Relaxed structures: P63/mmc NbSe2(0001) on P63/mmc PtSn(10-11)

10 cells of NbSe2(0001) on 4 of PtSn(10-11), with [1-210] along [2-1-1-3]; the film is strained by +4.9% and −1.2% in the plane and −1.1% along its normal. The learned potential PET-MAD placed the film on the substrate, for up to three pairs of terminations. DFT then relaxed up to 6 Å on each side of the interface, with the rest of the substrate held and the rest of the film rigid, and the same atoms of each slab alone.

The interface (20 Nb, 32 Pt, 40 Se and 32 Sn atoms), relaxed in r2SCAN+rVV10:
124
Lattice="2.064 6.5315 0 -14.4482 6.5315 0 0 0 35.84" pbc="T T F"
Sn -2.06 1.332 7.051
Sn -12.38 7.864 7.051
Sn -8.252 7.864 7.051
Sn -4.124 7.864 7.051
Pt -4.123 3.107 7.367
Pt 0.005 3.107 7.367
Pt -10.315 9.639 7.367
Pt -6.187 9.639 7.367
Sn -10.316 4.75 7.492
Sn -6.188 4.75 7.492
Sn -2.06 4.75 7.492
Sn -12.38 11.282 7.492
Pt -0.002 0.631 8.687
Pt -10.322 7.163 8.687
Pt -6.194 7.163 8.687
Pt -2.066 7.163 8.687
Sn -4.126 3.113 10.006
Sn 0.002 3.113 10.006
Sn -10.318 9.645 10.006
Sn -6.19 9.645 10.006
Pt -10.319 4.928 10.271
Pt -6.191 4.928 10.271
Pt -2.063 4.928 10.271
Pt -12.383 11.46 10.271
Sn -12.383 6.724 10.476
Sn -8.254 6.725 10.476
Sn -4.126 6.725 10.476
Sn 0.002 6.725 10.476
Pt -2.064 2.618 11.738
Pt -12.384 9.149 11.738
Pt -8.256 9.149 11.738
Pt -4.128 9.149 11.738
Sn -10.287 5.07 12.974
Sn -6.212 5.077 12.974
Sn -2.105 5.064 12.991
Sn -12.363 11.607 12.978
Pt -4.167 6.843 13.239
Pt -12.352 6.875 13.232
Pt -8.271 6.887 13.212
Pt -0.007 6.851 13.22
Sn -4.147 2.077 13.472
Sn 0.004 2.066 13.476
Sn -10.316 8.652 13.533
Sn -6.187 8.662 13.49
Pt -0.01 4.515 14.637
Pt -4.199 4.506 14.708
Pt -8.235 4.603 14.694
Pt -10.265 11.107 14.663
Sn 0.056 6.968 15.947
Sn -8.304 7.08 15.921
Sn -12.333 7.03 15.965
Sn -4.153 6.966 15.992
Pt -4.138 2.145 16.179
Pt 0.055 2.242 16.195
Pt -6.185 8.89 16.17
Sn -2.089 3.928 16.285
Pt -10.292 8.916 16.29
Sn -12.375 10.631 16.3
Sn -8.217 10.694 16.445
Sn -6.172 4.037 16.549
Pt -1.996 6.234 17.521
Pt -6.29 6.54 17.493
Pt -12.353 12.918 17.61
Pt -10.336 6.544 17.668
Se -0.063 1.88 19.231
Se -10.876 8.945 19.178
Se -11.965 5.575 19.3
Se -8.28 6.18 19.297
Se -7.373 9.544 19.291
Se -2.534 4.489 19.404
Se 0.973 5.034 19.372
Se -5.961 3.662 19.499
Se -1.523 7.759 19.459
Se -4.938 6.918 19.561
Nb -13.949 6.409 20.902
Nb -10.418 6.962 20.868
Nb -12.856 9.531 20.88
Nb -9.332 10.152 20.92
Nb -1.929 2.444 20.988
Nb -7.995 4.255 21.028
Nb -0.931 5.774 21.05
Nb -6.967 7.672 21.045
Nb -4.442 4.984 21.167
Nb -3.409 8.285 21.158
Se 1.117 5.01 22.54
Se -11.972 5.652 22.489
Se -10.925 8.882 22.515
Se 0.066 1.773 22.571
Se -8.53 6.295 22.564
Se -6.034 3.718 22.745
Se -2.386 4.388 22.665
Se -5.005 6.971 22.732
Se -1.368 7.69 22.71
Se -7.496 9.575 22.683
Se -4.07 3.071 25.646
Se -0.561 3.724 25.646
Se -10.056 5.03 25.646
Se -6.547 5.683 25.646
Se -3.038 6.336 25.646
Se 0.471 6.99 25.646
Se -12.533 7.643 25.646
Se -9.024 8.296 25.646
Se -5.515 8.949 25.646
Se -11.501 10.908 25.646
Nb -2.1 2.422 27.268
Nb -8.086 4.381 27.268
Nb -4.577 5.035 27.268
Nb -1.068 5.688 27.268
Nb -10.563 6.994 27.268
Nb -7.054 7.647 27.268
Nb -3.545 8.3 27.268
Nb -13.04 9.607 27.268
Nb -9.531 10.26 27.268
Nb -12.008 12.872 27.268
Se -4.068 3.074 28.91
Se -0.559 3.727 28.91
Se -10.054 5.033 28.91
Se -6.545 5.686 28.91
Se -3.036 6.34 28.91
Se 0.473 6.993 28.91
Se -12.531 7.646 28.91
Se -9.022 8.299 28.91
Se -5.513 8.952 28.91
Se -11.499 10.912 28.91

The strained slab of P63/mmc NbSe2(0001) alone (20 Nb and 40 Se atoms), relaxed in r2SCAN+rVV10:
60
Lattice="2.064 6.5315 0 -14.4482 6.5315 0 0 0 23.04" pbc="T T F"
Se 0.027 1.754 6.732
Se -5.958 3.713 6.732
Se -2.449 4.366 6.732
Se 1.059 5.019 6.732
Se -11.944 5.673 6.732
Se -8.435 6.326 6.732
Se -4.926 6.979 6.732
Se -1.417 7.632 6.732
Se -10.912 8.938 6.732
Se -7.403 9.591 6.732
Nb -1.941 2.405 8.386
Nb -7.927 4.364 8.386
Nb -4.418 5.018 8.386
Nb -0.909 5.671 8.386
Nb -13.913 6.324 8.386
Nb -10.404 6.977 8.386
Nb -6.895 7.63 8.386
Nb -3.386 8.283 8.386
Nb -12.881 9.59 8.386
Nb -9.372 10.243 8.386
Se 0.029 1.754 10.021
Se -5.957 3.713 10.021
Se -2.448 4.366 10.021
Se 1.061 5.02 10.021
Se -11.943 5.673 10.021
Se -8.434 6.326 10.021
Se -4.925 6.979 10.021
Se -1.416 7.632 10.021
Se -10.911 8.938 10.021
Se -7.402 9.591 10.021
Se -4.017 3.068 12.976
Se -0.508 3.721 12.976
Se -10.002 5.027 12.976
Se -6.493 5.68 12.976
Se -2.985 6.333 12.976
Se 0.524 6.987 12.976
Se -12.479 7.64 12.976
Se -8.97 8.293 12.976
Se -5.461 8.946 12.976
Se -11.447 10.905 12.976
Nb -2.047 2.419 14.598
Nb -8.032 4.378 14.598
Nb -4.524 5.032 14.598
Nb -1.015 5.685 14.598
Nb -14.018 6.338 14.598
Nb -10.509 6.991 14.598
Nb -7 7.644 14.598
Nb -3.492 8.297 14.598
Nb -12.986 9.604 14.598
Nb -9.477 10.257 14.598
Se -4.015 3.071 16.239
Se -0.506 3.724 16.239
Se -10 5.03 16.239
Se -6.492 5.684 16.239
Se -2.983 6.337 16.239
Se 0.526 6.99 16.239
Se -12.477 7.643 16.239
Se -8.968 8.296 16.239
Se -5.46 8.949 16.239
Se -11.445 10.909 16.239

The interface (20 Nb, 32 Pt, 40 Se and 32 Sn atoms), relaxed in r2SCAN+rVV10:
124
Lattice="2.064 6.5315 0 -14.4482 6.5315 0 0 0 35.84" pbc="T T F"
Pt -8.254 5.433 6.828
Pt -4.126 5.433 6.828
Pt 0.002 5.433 6.828
Pt -10.318 11.964 6.828
Sn -2.059 1.312 7.682
Sn -12.379 7.844 7.682
Sn -8.251 7.844 7.682
Sn -4.123 7.844 7.682
Pt -4.123 3.011 8.078
Pt 0.005 3.011 8.078
Pt -10.316 9.542 8.078
Pt -6.187 9.542 8.078
Sn -10.316 4.789 8.28
Sn -6.188 4.789 8.28
Sn -2.059 4.789 8.28
Sn -12.38 11.32 8.28
Pt 0 0.706 9.531
Pt -10.32 7.238 9.531
Pt -6.192 7.238 9.531
Pt -2.064 7.238 9.531
Sn -4.125 3.142 10.769
Sn 0.003 3.142 10.769
Sn -10.317 9.673 10.769
Sn -6.189 9.673 10.769
Pt -10.318 4.931 11.016
Pt -6.19 4.931 11.016
Pt -2.062 4.931 11.016
Pt -12.382 11.463 11.016
Sn -12.382 6.721 11.24
Sn -8.254 6.721 11.24
Sn -4.126 6.721 11.24
Sn 0.002 6.721 11.24
Pt -2.053 2.634 12.526
Pt -12.389 9.159 12.527
Pt -8.253 9.16 12.525
Pt -4.137 9.165 12.516
Sn -10.328 5.069 13.735
Sn -6.166 5.061 13.766
Sn -2.069 5.065 13.773
Sn -12.432 11.588 13.757
Pt -12.41 6.84 13.923
Pt -8.235 6.865 13.943
Pt -4.124 6.867 13.951
Pt -0.022 6.852 13.954
Sn -4.136 2.172 14.246
Sn -0.011 2.138 14.292
Sn -10.32 8.639 14.283
Sn -6.18 8.676 14.322
Pt -8.278 4.668 15.511
Pt -10.354 11.121 15.493
Pt -4.098 4.718 15.609
Pt -0.022 4.651 15.612
Sn -12.239 6.985 16.636
Sn -8.166 7.043 16.732
Sn -0.069 7.045 16.814
Sn -4.169 7.083 16.831
Pt -4.195 2.215 16.867
Pt 0.098 2.018 16.958
Pt -10.229 8.704 17.022
Pt -6.208 8.829 17.05
Sn -2.018 3.795 17.098
Sn -6.197 4.05 17.097
Sn -12.385 10.418 17.061
Sn -8.292 10.593 17.077
Se -10.992 5.181 19.524
Se -7.519 5.838 19.469
Se -13.611 7.904 19.52
Se -10.016 8.504 19.544
Se -5.001 3.171 19.61
Se -4.001 6.496 19.618
Se -6.429 9.059 19.582
Se -12.479 11.128 19.641
Se -1.569 3.945 19.737
Se -0.478 7.145 19.664
Nb -11.577 7.185 21.133
Nb -9.008 4.584 21.163
Nb -5.571 5.198 21.215
Nb -8.017 7.754 21.162
Nb -4.482 8.441 21.247
Nb -10.485 10.473 21.199
Nb -3.067 2.542 21.319
Nb 0.463 3.239 21.277
Nb -2.05 5.933 21.312
Nb 1.496 6.589 21.255
Se -9.992 8.466 22.75
Se -10.992 5.238 22.772
Se -7.518 5.851 22.826
Se -6.509 9.118 22.773
Se -12.434 11.111 22.841
Se -5.05 3.257 22.864
Se -1.523 3.919 22.883
Se -4.058 6.494 22.886
Se -0.459 7.16 22.939
Se -13.443 7.835 22.863
Se -0.958 1.934 25.824
Se -6.943 3.894 25.824
Se -3.435 4.547 25.824
Se 0.074 5.2 25.824
Se -12.929 5.853 25.824
Se -9.42 6.506 25.824
Se -5.911 7.16 25.824
Se -2.403 7.813 25.824
Se -11.897 9.119 25.824
Se -8.388 9.772 25.824
Nb -2.928 2.583 27.446
Nb 0.581 3.236 27.446
Nb -8.913 4.542 27.446
Nb -5.404 5.196 27.446
Nb -1.896 5.849 27.446
Nb 1.613 6.502 27.446
Nb -11.39 7.155 27.446
Nb -7.881 7.808 27.446
Nb -4.372 8.461 27.446
Nb -10.358 10.421 27.446
Se -0.96 1.931 29.088
Se -6.945 3.89 29.088
Se -3.436 4.544 29.088
Se 0.072 5.197 29.088
Se -12.931 5.85 29.088
Se -9.422 6.503 29.088
Se -5.913 7.156 29.088
Se -2.404 7.81 29.088
Se -11.899 9.116 29.088
Se -8.39 9.769 29.088
